Relaxed structures from a DFT study of the reaction SiCl2* → SiCl* + Cl* (decomposition of an adsorbed fragment; the group's Cl moves to a surface Ge atom that is bonded to its site) bridging neighbouring atoms of two dimers in one row (Ge and Ge) on otherwise clean Ge(001)-2×1

They can include metastable forms and reference structures, such as a clean host or a free molecule. Learned potentials proposed many of the starting structures, and made any amorphous part.

A slab (Cl2Ge112H32Si), relaxed in r2SCAN+rVV10 with the first 64 atoms held:
147
Lattice="16.001 0 0 0 16.001 0 0 0 25" pbc="T T F"
H 2 0.829 6
H 6 0.829 6
H 10.001 0.829 6
H 14.001 0.829 6
H 2 3.171 6
H 6 3.171 6
H 10.001 3.171 6
H 14.001 3.171 6
H 2 4.829 6
H 6 4.829 6
H 10.001 4.829 6
H 14.001 4.829 6
H 2 7.171 6
H 6 7.171 6
H 10.001 7.171 6
H 14.001 7.171 6
H 2 8.83 6
H 6 8.83 6
H 10.001 8.83 6
H 14.001 8.83 6
H 2 11.172 6
H 6 11.172 6
H 10.001 11.172 6
H 14.001 11.172 6
H 2 12.83 6
H 6 12.83 6
H 10.001 12.83 6
H 14.001 12.83 6
H 2 15.172 6
H 6 15.172 6
H 10.001 15.172 6
H 14.001 15.172 6
Ge 2 2 7
Ge 6 2 7
Ge 10.001 2 7
Ge 14.001 2 7
Ge 2 6 7
Ge 6 6 7
Ge 10.001 6 7
Ge 14.001 6 7
Ge 2 10.001 7
Ge 6 10.001 7
Ge 10.001 10.001 7
Ge 14.001 10.001 7
Ge 2 14.001 7
Ge 6 14.001 7
Ge 10.001 14.001 7
Ge 14.001 14.001 7
Ge 0 2 8.414
Ge 4 2 8.414
Ge 8.001 2 8.414
Ge 12.001 2 8.414
Ge 0 6 8.414
Ge 4 6 8.414
Ge 8.001 6 8.414
Ge 12.001 6 8.414
Ge 0 10.001 8.414
Ge 4 10.001 8.414
Ge 8.001 10.001 8.414
Ge 12.001 10.001 8.414
Ge 0 14.001 8.414
Ge 4 14.001 8.414
Ge 8.001 14.001 8.414
Ge 12.001 14.001 8.414
Ge 15.943 0.001 9.818
Ge 4.064 4.004 9.833
Ge 7.987 4.001 9.836
Ge 12.033 4.008 9.848
Ge 15.972 4.003 9.833
Ge 4.008 7.992 9.817
Ge 7.957 8.003 9.824
Ge 12.04 7.986 9.809
Ge 15.949 7.995 9.816
Ge 4.053 12.009 9.814
Ge 7.973 12.003 9.813
Ge 12.071 12.014 9.802
Ge 15.992 12.002 9.82
Ge 4.025 15.998 9.834
Ge 7.943 15.995 9.836
Ge 12.003 15.994 9.831
Ge 1.97 0.006 11.143
Ge 2.025 4.007 11.145
Ge 10.01 7.947 11.123
Ge 1.97 8 11.146
Ge 2.03 12.003 11.146
Ge 10.035 12.028 11.095
Ge 10.002 4.029 11.207
Ge 9.968 15.982 11.183
Ge 13.971 0.015 11.316
Ge 6.036 4.007 11.349
Ge 14.009 4.02 11.347
Ge 5.968 7.98 11.302
Ge 13.993 7.971 11.318
Ge 6.011 12.018 11.314
Ge 14.026 11.993 11.31
Ge 5.983 15.995 11.357
Ge 10.094 10.008 12.39
Ge 1.993 2.005 12.532
Ge 1.988 6.003 12.543
Ge 2.017 10.003 12.533
Ge 1.986 14.007 12.531
Ge 9.984 1.992 12.558
Ge 9.992 6.029 12.63
Ge 9.904 13.952 12.577
Ge 5.954 9.989 12.711
Ge 14.035 9.988 12.747
Ge 14.025 14.002 12.75
Ge 5.997 2.005 12.813
Ge 13.998 2.004 12.792
Ge 6.001 6.018 12.821
Ge 13.943 6.003 12.836
Ge 5.995 13.989 12.832
Ge 8.144 9.978 13.78
Ge 0.083 1.882 14.128
Ge 3.9 2.135 14.136
Ge 11.916 2.155 14.144
Ge 3.902 5.876 14.135
Ge 0.063 6.142 14.127
Ge 11.965 9.746 14.058
Ge 0.094 9.863 14.114
Ge 3.922 10.131 14.136
Ge 3.889 13.872 14.133
Ge 11.935 13.997 14.091
Ge 0.077 14.137 14.131
Ge 8.086 1.889 14.158
Ge 11.854 6.051 14.202
Ge 8.061 14.062 14.242
Ge 8.05 6.146 14.264
Ge 2.993 0.004 14.917
Ge 10.923 0.062 14.938
Ge 0.974 4.018 14.917
Ge 3.011 8.005 14.925
Ge 11.074 11.856 14.858
Ge 0.969 11.998 14.898
Ge 9.043 4.012 14.978
Ge 8.62 11.828 15.323
Ge 8.937 8.251 15.355
Ge 0.602 0.01 15.746
Ge 3.364 4.006 15.75
Ge 11.419 4.056 15.711
Ge 0.614 8.005 15.747
Ge 3.352 12.002 15.743
Ge 8.569 0 15.79
Ge 11.473 8.001 15.772
Si 8.167 9.978 16.921
Cl 6.108 9.967 17.186
Cl 9.02 10.096 18.796

A slab (Cl2Ge112H34Si), relaxed in r2SCAN+rVV10 with the first 64 atoms held:
149
Lattice="16.001 0 0 0 16.001 0 0 0 25" pbc="T T F"
H 2 0.829 6
H 6 0.829 6
H 10.001 0.829 6
H 14.001 0.829 6
H 2 3.171 6
H 6 3.171 6
H 10.001 3.171 6
H 14.001 3.171 6
H 2 4.829 6
H 6 4.829 6
H 10.001 4.829 6
H 14.001 4.829 6
H 2 7.171 6
H 6 7.171 6
H 10.001 7.171 6
H 14.001 7.171 6
H 2 8.83 6
H 6 8.83 6
H 10.001 8.83 6
H 14.001 8.83 6
H 2 11.172 6
H 6 11.172 6
H 10.001 11.172 6
H 14.001 11.172 6
H 2 12.83 6
H 6 12.83 6
H 10.001 12.83 6
H 14.001 12.83 6
H 2 15.172 6
H 6 15.172 6
H 10.001 15.172 6
H 14.001 15.172 6
Ge 2 2 7
Ge 6 2 7
Ge 10.001 2 7
Ge 14.001 2 7
Ge 2 6 7
Ge 6 6 7
Ge 10.001 6 7
Ge 14.001 6 7
Ge 2 10.001 7
Ge 6 10.001 7
Ge 10.001 10.001 7
Ge 14.001 10.001 7
Ge 2 14.001 7
Ge 6 14.001 7
Ge 10.001 14.001 7
Ge 14.001 14.001 7
Ge 0 2 8.414
Ge 4 2 8.414
Ge 8.001 2 8.414
Ge 12.001 2 8.414
Ge 0 6 8.414
Ge 4 6 8.414
Ge 8.001 6 8.414
Ge 12.001 6 8.414
Ge 0 10.001 8.414
Ge 4 10.001 8.414
Ge 8.001 10.001 8.414
Ge 12.001 10.001 8.414
Ge 0 14.001 8.414
Ge 4 14.001 8.414
Ge 8.001 14.001 8.414
Ge 12.001 14.001 8.414
Ge 7.982 0 9.83
Ge 15.975 -0.001 9.832
Ge 4.021 4.004 9.837
Ge 7.94 4.003 9.834
Ge 11.994 4.005 9.838
Ge 15.934 4 9.824
Ge 4.055 7.992 9.815
Ge 7.983 7.995 9.815
Ge 12.074 7.986 9.804
Ge 15.994 7.998 9.822
Ge 4.01 12.008 9.818
Ge 7.953 12.004 9.816
Ge 12.04 12.017 9.803
Ge 15.948 12.005 9.819
Ge 4.062 15.998 9.831
Ge 12.037 15.994 9.843
Ge 1.965 3.997 11.144
Ge 2.034 7.998 11.148
Ge 10.043 7.965 11.101
Ge 1.973 11.999 11.148
Ge 10.004 12.042 11.103
Ge 2.025 15.999 11.147
Ge 9.953 4.026 11.19
Ge 10 15.985 11.188
Ge 13.961 3.996 11.328
Ge 6.017 7.977 11.309
Ge 14.032 7.997 11.314
Ge 5.973 12.011 11.303
Ge 13.986 12.018 11.319
Ge 6.034 15.998 11.346
Ge 14.012 15.992 11.344
Ge 5.984 4.013 11.359
Ge 10.12 10.003 12.357
Ge 1.994 1.998 12.537
Ge 1.987 5.996 12.535
Ge 2.024 9.999 12.538
Ge 1.992 13.999 12.538
Ge 9.991 2.005 12.557
Ge 9.932 6.036 12.585
Ge 9.982 13.978 12.584
Ge 5.977 9.998 12.712
Ge 14.045 10.004 12.75
Ge 5.996 2 12.809
Ge 13.994 2 12.798
Ge 6.014 6.017 12.843
Ge 13.999 6.001 12.781
Ge 5.988 13.983 12.809
Ge 13.973 13.998 12.819
Ge 8.184 9.993 13.753
Ge 11.931 10.012 13.996
Ge 3.903 1.869 14.137
Ge 0.081 2.12 14.133
Ge 0.074 5.861 14.134
Ge 11.897 6.049 14.103
Ge 3.899 6.131 14.132
Ge 3.938 9.862 14.136
Ge 0.103 10.124 14.119
Ge 0.077 13.857 14.134
Ge 3.9 14.123 14.138
Ge 11.86 14.08 14.146
Ge 11.908 1.865 14.151
Ge 8.082 2.143 14.158
Ge 8.055 13.906 14.215
Ge 8.091 5.972 14.251
Ge 3.002 4.001 14.92
Ge 0.981 7.991 14.907
Ge 3.023 11.986 14.924
Ge 0.979 15.988 14.917
Ge 9.033 0.032 14.987
Ge 10.958 3.97 14.962
Ge 11.219 8.082 15.311
Ge 8.719 8.195 15.332
Ge 8.808 11.767 15.326
Ge 11.297 11.977 15.287
Ge 0.611 3.991 15.748
Ge 3.366 7.996 15.748
Ge 0.627 11.986 15.747
Ge 8.588 4.019 15.789
Ge 3.369 15.996 15.751
Ge 11.42 15.98 15.751
H 11.788 8.106 16.74
H 11.804 11.883 16.737
Si 8.169 10.007 16.913
Cl 6.118 10.08 17.208
Cl 9.064 9.992 18.772

A slab (Cl2Ge112H32Si), relaxed in r2SCAN+rVV10 with the first 64 atoms held:
147
Lattice="16.001 0 0 0 16.001 0 0 0 25" pbc="T T F"
H 2 0.829 6
H 6 0.829 6
H 10.001 0.829 6
H 14.001 0.829 6
H 2 3.171 6
H 6 3.171 6
H 10.001 3.171 6
H 14.001 3.171 6
H 2 4.829 6
H 6 4.829 6
H 10.001 4.829 6
H 14.001 4.829 6
H 2 7.171 6
H 6 7.171 6
H 10.001 7.171 6
H 14.001 7.171 6
H 2 8.83 6
H 6 8.83 6
H 10.001 8.83 6
H 14.001 8.83 6
H 2 11.172 6
H 6 11.172 6
H 10.001 11.172 6
H 14.001 11.172 6
H 2 12.83 6
H 6 12.83 6
H 10.001 12.83 6
H 14.001 12.83 6
H 2 15.172 6
H 6 15.172 6
H 10.001 15.172 6
H 14.001 15.172 6
Ge 2 2 7
Ge 6 2 7
Ge 10.001 2 7
Ge 14.001 2 7
Ge 2 6 7
Ge 6 6 7
Ge 10.001 6 7
Ge 14.001 6 7
Ge 2 10.001 7
Ge 6 10.001 7
Ge 10.001 10.001 7
Ge 14.001 10.001 7
Ge 2 14.001 7
Ge 6 14.001 7
Ge 10.001 14.001 7
Ge 14.001 14.001 7
Ge 0 2 8.414
Ge 4 2 8.414
Ge 8.001 2 8.414
Ge 12.001 2 8.414
Ge 0 6 8.414
Ge 4 6 8.414
Ge 8.001 6 8.414
Ge 12.001 6 8.414
Ge 0 10.001 8.414
Ge 4 10.001 8.414
Ge 8.001 10.001 8.414
Ge 12.001 10.001 8.414
Ge 0 14.001 8.414
Ge 4 14.001 8.414
Ge 8.001 14.001 8.414
Ge 12.001 14.001 8.414
Ge 4.06 -0.001 9.828
Ge 15.98 0.001 9.826
Ge 4.018 4.005 9.838
Ge 7.938 4.004 9.838
Ge 11.988 4.005 9.843
Ge 15.928 4.002 9.826
Ge 4.056 7.991 9.813
Ge 7.991 7.997 9.824
Ge 12.082 7.987 9.807
Ge 15.996 7.998 9.82
Ge 4.009 12.007 9.816
Ge 7.946 12.003 9.817
Ge 12.045 12.018 9.8
Ge 15.948 12.004 9.819
Ge 7.98 15.995 9.832
Ge 12.044 15.993 9.839
Ge 2.025 0.002 11.146
Ge 1.96 4.001 11.145
Ge 10.057 7.942 11.115
Ge 2.035 7.998 11.144
Ge 1.972 11.998 11.147
Ge 10.006 12.024 11.092
Ge 9.946 4.026 11.202
Ge 10.009 15.984 11.183
Ge 6.028 0.006 11.344
Ge 14.021 0.009 11.333
Ge 13.955 4.007 11.333
Ge 6.015 7.972 11.307
Ge 14.043 7.99 11.315
Ge 5.968 12.008 11.308
Ge 13.983 12.011 11.32
Ge 5.98 4.023 11.36
Ge 10.1 9.998 12.371
Ge 1.99 2.001 12.537
Ge 1.985 6 12.537
Ge 2.018 9.998 12.536
Ge 1.988 14.001 12.531
Ge 9.988 1.991 12.558
Ge 9.931 6.027 12.628
Ge 9.951 13.951 12.583
Ge 5.959 9.988 12.711
Ge 5.988 2.01 12.806
Ge 13.985 2.008 12.796
Ge 13.969 6.006 12.797
Ge 14.029 10 12.752
Ge 5.965 13.991 12.799
Ge 14.002 14.008 12.792
Ge 6.02 6.024 12.854
Ge 8.156 9.968 13.763
Ge 3.898 1.875 14.137
Ge 11.897 1.911 14.142
Ge 0.073 2.131 14.131
Ge 0.062 5.867 14.123
Ge 3.897 6.136 14.133
Ge 11.942 9.816 14.051
Ge 3.928 9.859 14.14
Ge 0.094 10.122 14.112
Ge 0.084 13.868 14.133
Ge 3.886 14.128 14.136
Ge 11.907 14.162 14.135
Ge 8.07 2.178 14.152
Ge 11.894 6.189 14.16
Ge 8.022 13.935 14.204
Ge 8.084 6.018 14.285
Ge 0.975 0.002 14.918
Ge 2.998 4.008 14.92
Ge 10.995 4.059 14.92
Ge 0.973 7.99 14.905
Ge 3.016 11.985 14.918
Ge 11.172 11.961 14.865
Ge 8.991 0.065 14.98
Ge 8.857 8.215 15.335
Ge 8.728 11.79 15.312
Ge 0.606 4.002 15.742
Ge 0.62 11.985 15.739
Ge 3.365 0.002 15.751
Ge 11.389 0.029 15.76
Ge 8.632 4.041 15.774
Ge 3.357 7.996 15.753
Ge 11.404 8.076 15.777
Si 8.17 9.983 16.905
Cl 6.116 10.123 17.174
Cl 9.033 10.066 18.778

A slab (Cl2Ge112H32Si), relaxed in r2SCAN+rVV10 with the first 64 atoms held:
147
Lattice="16.001 0 0 0 16.001 0 0 0 25" pbc="T T F"
H 2 0.829 6
H 6 0.829 6
H 10.001 0.829 6
H 14.001 0.829 6
H 2 3.171 6
H 6 3.171 6
H 10.001 3.171 6
H 14.001 3.171 6
H 2 4.829 6
H 6 4.829 6
H 10.001 4.829 6
H 14.001 4.829 6
H 2 7.171 6
H 6 7.171 6
H 10.001 7.171 6
H 14.001 7.171 6
H 2 8.83 6
H 6 8.83 6
H 10.001 8.83 6
H 14.001 8.83 6
H 2 11.172 6
H 6 11.172 6
H 10.001 11.172 6
H 14.001 11.172 6
H 2 12.83 6
H 6 12.83 6
H 10.001 12.83 6
H 14.001 12.83 6
H 2 15.172 6
H 6 15.172 6
H 10.001 15.172 6
H 14.001 15.172 6
Ge 2 2 7
Ge 6 2 7
Ge 10.001 2 7
Ge 14.001 2 7
Ge 2 6 7
Ge 6 6 7
Ge 10.001 6 7
Ge 14.001 6 7
Ge 2 10.001 7
Ge 6 10.001 7
Ge 10.001 10.001 7
Ge 14.001 10.001 7
Ge 2 14.001 7
Ge 6 14.001 7
Ge 10.001 14.001 7
Ge 14.001 14.001 7
Ge 0 2 8.414
Ge 4 2 8.414
Ge 8.001 2 8.414
Ge 12.001 2 8.414
Ge 0 6 8.414
Ge 4 6 8.414
Ge 8.001 6 8.414
Ge 12.001 6 8.414
Ge 0 10.001 8.414
Ge 4 10.001 8.414
Ge 8.001 10.001 8.414
Ge 12.001 10.001 8.414
Ge 0 14.001 8.414
Ge 4 14.001 8.414
Ge 8.001 14.001 8.414
Ge 12.001 14.001 8.414
Ge 7.992 0.001 9.834
Ge 15.977 -0.001 9.83
Ge 4.019 4.001 9.832
Ge 7.943 4.003 9.83
Ge 12.008 4.004 9.828
Ge 15.944 3.998 9.819
Ge 4.051 7.995 9.817
Ge 7.984 8.001 9.821
Ge 12.062 7.993 9.815
Ge 15.986 7.998 9.82
Ge 4.006 12.006 9.819
Ge 7.953 12 9.818
Ge 12.033 12.01 9.814
Ge 15.944 12.005 9.816
Ge 4.061 15.998 9.829
Ge 12.043 15.996 9.842
Ge 1.969 3.996 11.146
Ge 2.025 7.994 11.144
Ge 10.031 7.997 11.134
Ge 1.968 12 11.146
Ge 9.99 12.045 11.127
Ge 2.026 15.998 11.146
Ge 9.967 4.021 11.166
Ge 10.014 15.99 11.194
Ge 6.035 -0.001 11.339
Ge 5.981 4.001 11.347
Ge 13.975 3.985 11.316
Ge 6.017 7.983 11.314
Ge 14.026 8.003 11.318
Ge 5.973 12.01 11.304
Ge 13.99 12.02 11.321
Ge 14.018 15.986 11.342
Ge 10.174 10.029 12.442
Ge 2 1.997 12.536
Ge 1.989 5.995 12.534
Ge 2.011 9.994 12.526
Ge 1.991 13.999 12.539
Ge 9.997 2.02 12.555
Ge 9.955 6.029 12.556
Ge 10.023 13.985 12.596
Ge 5.946 10.005 12.731
Ge 6.001 1.995 12.809
Ge 14.002 1.996 12.791
Ge 5.991 6.005 12.82
Ge 14.018 5.989 12.758
Ge 14.032 10.008 12.758
Ge 5.982 13.986 12.8
Ge 13.958 14 12.821
Ge 8.158 9.988 13.808
Ge 11.922 1.848 14.148
Ge 3.908 1.867 14.138
Ge 0.087 2.117 14.13
Ge 0.076 5.857 14.13
Ge 11.922 6.006 14.071
Ge 3.893 6.128 14.134
Ge 3.901 9.865 14.138
Ge 0.095 10.128 14.111
Ge 11.976 10.194 14.094
Ge 0.069 13.86 14.125
Ge 3.9 14.127 14.139
Ge 8.092 2.126 14.152
Ge 8.082 5.877 14.178
Ge 8.057 13.927 14.192
Ge 11.88 13.948 14.182
Ge 3.001 3.995 14.919
Ge 0.962 7.992 14.902
Ge 3.004 11.998 14.924
Ge 0.978 15.983 14.917
Ge 9.07 0.021 14.964
Ge 10.967 3.943 14.96
Ge 8.777 8.047 15.248
Ge 11.289 8.102 15.198
Ge 9.056 11.888 15.247
Ge 0.612 3.988 15.747
Ge 3.347 7.994 15.748
Ge 0.61 11.991 15.741
Ge 11.442 15.934 15.701
Ge 8.584 3.995 15.786
Ge 11.562 12.006 15.764
Ge 3.369 15.999 15.752
Si 8.103 10.026 16.486
Cl 6.066 10.091 16.913
Cl 11.974 8.037 17.282

A slab (Cl2Ge112H34Si), relaxed in r2SCAN+rVV10 with the first 64 atoms held:
149
Lattice="16.001 0 0 0 16.001 0 0 0 25" pbc="T T F"
H 2 0.829 6
H 6 0.829 6
H 10.001 0.829 6
H 14.001 0.829 6
H 2 3.171 6
H 6 3.171 6
H 10.001 3.171 6
H 14.001 3.171 6
H 2 4.829 6
H 6 4.829 6
H 10.001 4.829 6
H 14.001 4.829 6
H 2 7.171 6
H 6 7.171 6
H 10.001 7.171 6
H 14.001 7.171 6
H 2 8.83 6
H 6 8.83 6
H 10.001 8.83 6
H 14.001 8.83 6
H 2 11.172 6
H 6 11.172 6
H 10.001 11.172 6
H 14.001 11.172 6
H 2 12.83 6
H 6 12.83 6
H 10.001 12.83 6
H 14.001 12.83 6
H 2 15.172 6
H 6 15.172 6
H 10.001 15.172 6
H 14.001 15.172 6
Ge 2 2 7
Ge 6 2 7
Ge 10.001 2 7
Ge 14.001 2 7
Ge 2 6 7
Ge 6 6 7
Ge 10.001 6 7
Ge 14.001 6 7
Ge 2 10.001 7
Ge 6 10.001 7
Ge 10.001 10.001 7
Ge 14.001 10.001 7
Ge 2 14.001 7
Ge 6 14.001 7
Ge 10.001 14.001 7
Ge 14.001 14.001 7
Ge 0 2 8.414
Ge 4 2 8.414
Ge 8.001 2 8.414
Ge 12.001 2 8.414
Ge 0 6 8.414
Ge 4 6 8.414
Ge 8.001 6 8.414
Ge 12.001 6 8.414
Ge 0 10.001 8.414
Ge 4 10.001 8.414
Ge 8.001 10.001 8.414
Ge 12.001 10.001 8.414
Ge 0 14.001 8.414
Ge 4 14.001 8.414
Ge 8.001 14.001 8.414
Ge 12.001 14.001 8.414
Ge 7.983 0 9.831
Ge 15.977 0 9.831
Ge 4.022 4.004 9.838
Ge 7.94 4.002 9.836
Ge 11.991 4.005 9.84
Ge 15.933 4 9.825
Ge 4.054 7.991 9.814
Ge 7.981 7.994 9.812
Ge 12.074 7.986 9.803
Ge 15.997 7.997 9.82
Ge 4.011 12.007 9.818
Ge 7.952 12.006 9.817
Ge 12.042 12.018 9.802
Ge 15.951 12.006 9.819
Ge 4.062 15.998 9.832
Ge 12.037 15.994 9.844
Ge 1.965 3.998 11.145
Ge 2.034 7.998 11.148
Ge 10.04 7.962 11.094
Ge 1.974 11.999 11.148
Ge 10.005 12.042 11.1
Ge 2.026 15.999 11.148
Ge 9.95 4.024 11.196
Ge 10 15.98 11.193
Ge 13.96 3.996 11.329
Ge 6.015 7.975 11.307
Ge 14.035 7.995 11.308
Ge 5.974 12.01 11.305
Ge 13.987 12.02 11.317
Ge 6.035 15.998 11.348
Ge 14.014 15.996 11.342
Ge 5.986 4.015 11.362
Ge 10.105 10 12.346
Ge 1.993 1.999 12.537
Ge 1.988 5.996 12.536
Ge 2.022 9.999 12.538
Ge 1.991 13.999 12.539
Ge 9.987 2 12.563
Ge 9.927 6.04 12.587
Ge 9.981 13.971 12.591
Ge 5.978 9.994 12.71
Ge 14.055 10.002 12.74
Ge 5.994 2.001 12.811
Ge 13.992 2.001 12.8
Ge 6.017 6.021 12.848
Ge 13.999 6.003 12.78
Ge 5.989 13.983 12.812
Ge 13.98 14.001 12.815
Ge 8.181 9.989 13.757
Ge 11.934 9.986 13.968
Ge 3.901 1.87 14.138
Ge 0.081 2.121 14.132
Ge 0.074 5.863 14.134
Ge 3.899 6.133 14.134
Ge 11.895 6.054 14.1
Ge 3.939 9.864 14.131
Ge 0.102 10.127 14.122
Ge 0.078 13.858 14.139
Ge 3.9 14.125 14.137
Ge 11.873 14.111 14.145
Ge 11.907 1.863 14.154
Ge 8.077 2.143 14.165
Ge 8.054 13.901 14.223
Ge 8.094 5.989 14.262
Ge 3.002 4.003 14.921
Ge 0.98 7.993 14.905
Ge 3.022 11.987 14.92
Ge 0.978 15.989 14.92
Ge 9.029 0.033 14.993
Ge 10.956 3.972 14.956
Ge 11.272 11.974 15.217
Ge 11.223 8.082 15.316
Ge 8.78 11.755 15.348
Ge 8.726 8.214 15.359
Ge 0.61 3.992 15.748
Ge 3.364 8.001 15.746
Ge 8.59 4.026 15.789
Ge 0.625 11.987 15.755
Ge 3.369 15.998 15.751
Ge 11.419 15.987 15.773
H 11.821 8.113 16.73
Si 8.166 10.008 16.956
Cl 6.104 10.069 17.18
Cl 12.03 11.809 17.275
H 8.717 10.007 18.338

A slab (Cl2Ge112H32Si), relaxed in r2SCAN+rVV10 with the first 64 atoms held:
147
Lattice="16.001 0 0 0 16.001 0 0 0 25" pbc="T T F"
H 2 0.829 6
H 6 0.829 6
H 10.001 0.829 6
H 14.001 0.829 6
H 2 3.171 6
H 6 3.171 6
H 10.001 3.171 6
H 14.001 3.171 6
H 2 4.829 6
H 6 4.829 6
H 10.001 4.829 6
H 14.001 4.829 6
H 2 7.171 6
H 6 7.171 6
H 10.001 7.171 6
H 14.001 7.171 6
H 2 8.83 6
H 6 8.83 6
H 10.001 8.83 6
H 14.001 8.83 6
H 2 11.172 6
H 6 11.172 6
H 10.001 11.172 6
H 14.001 11.172 6
H 2 12.83 6
H 6 12.83 6
H 10.001 12.83 6
H 14.001 12.83 6
H 2 15.172 6
H 6 15.172 6
H 10.001 15.172 6
H 14.001 15.172 6
Ge 2 2 7
Ge 6 2 7
Ge 10.001 2 7
Ge 14.001 2 7
Ge 2 6 7
Ge 6 6 7
Ge 10.001 6 7
Ge 14.001 6 7
Ge 2 10.001 7
Ge 6 10.001 7
Ge 10.001 10.001 7
Ge 14.001 10.001 7
Ge 2 14.001 7
Ge 6 14.001 7
Ge 10.001 14.001 7
Ge 14.001 14.001 7
Ge 0 2 8.414
Ge 4 2 8.414
Ge 8.001 2 8.414
Ge 12.001 2 8.414
Ge 0 6 8.414
Ge 4 6 8.414
Ge 8.001 6 8.414
Ge 12.001 6 8.414
Ge 0 10.001 8.414
Ge 4 10.001 8.414
Ge 8.001 10.001 8.414
Ge 12.001 10.001 8.414
Ge 0 14.001 8.414
Ge 4 14.001 8.414
Ge 8.001 14.001 8.414
Ge 12.001 14.001 8.414
Ge 4.058 -0.001 9.827
Ge 7.982 0 9.824
Ge 15.983 0.001 9.824
Ge 4.018 4.003 9.835
Ge 7.942 4.003 9.835
Ge 11.997 4.003 9.836
Ge 15.933 4 9.823
Ge 4.053 7.994 9.816
Ge 7.986 7.998 9.819
Ge 12.07 7.993 9.816
Ge 15.989 7.997 9.818
Ge 4.008 12.005 9.818
Ge 7.959 12 9.825
Ge 12.037 12.01 9.81
Ge 15.944 12.004 9.82
Ge 12.049 15.996 9.834
Ge 2.027 -0.001 11.147
Ge 1.963 3.998 11.144
Ge 2.028 7.995 11.141
Ge 10.033 7.97 11.127
Ge 1.97 11.999 11.146
Ge 10.004 12.019 11.133
Ge 9.958 4.021 11.188
Ge 10.008 15.995 11.165
Ge 6.03 0.009 11.334
Ge 14.026 0.002 11.33
Ge 13.963 4 11.327
Ge 6.018 7.978 11.309
Ge 14.039 7.992 11.318
Ge 5.975 12.007 11.306
Ge 13.983 12.01 11.325
Ge 5.98 4.013 11.351
Ge 10.182 9.99 12.44
Ge 1.996 1.998 12.536
Ge 1.986 5.998 12.535
Ge 2.012 9.994 12.528
Ge 1.991 13.999 12.536
Ge 10.002 1.997 12.553
Ge 9.959 6.026 12.592
Ge 10.011 13.992 12.558
Ge 5.945 9.993 12.727
Ge 5.997 2.004 12.807
Ge 13.994 2.002 12.791
Ge 6.005 6.016 12.833
Ge 13.977 5.997 12.785
Ge 14.032 9.997 12.76
Ge 5.965 13.994 12.787
Ge 13.994 14.011 12.794
Ge 8.159 10.005 13.797
Ge 3.905 1.871 14.136
Ge 11.914 1.881 14.148
Ge 0.08 2.124 14.129
Ge 8.087 2.162 14.148
Ge 0.062 5.86 14.12
Ge 3.896 6.132 14.132
Ge 11.906 6.164 14.141
Ge 11.974 9.833 14.1
Ge 3.904 9.859 14.139
Ge 0.096 10.125 14.113
Ge 0.079 13.864 14.133
Ge 8.054 13.988 14.141
Ge 3.895 14.128 14.14
Ge 11.899 14.133 14.12
Ge 8.086 5.945 14.215
Ge 3 4.002 14.917
Ge 11.014 4.027 14.911
Ge 0.964 7.987 14.9
Ge 3.006 11.992 14.92
Ge 0.978 15.995 14.918
Ge 9.051 0.072 14.984
Ge 8.963 8.087 15.216
Ge 8.888 11.919 15.243
Ge 11.399 11.964 15.17
Ge 0.609 3.998 15.74
Ge 0.612 11.987 15.747
Ge 3.37 0.002 15.752
Ge 8.64 4.025 15.764
Ge 3.347 7.992 15.75
Ge 11.476 8.044 15.788
Ge 11.441 15.995 15.77
Si 8.104 10.006 16.487
Cl 6.071 10.141 16.919
Cl 12.011 11.946 17.279
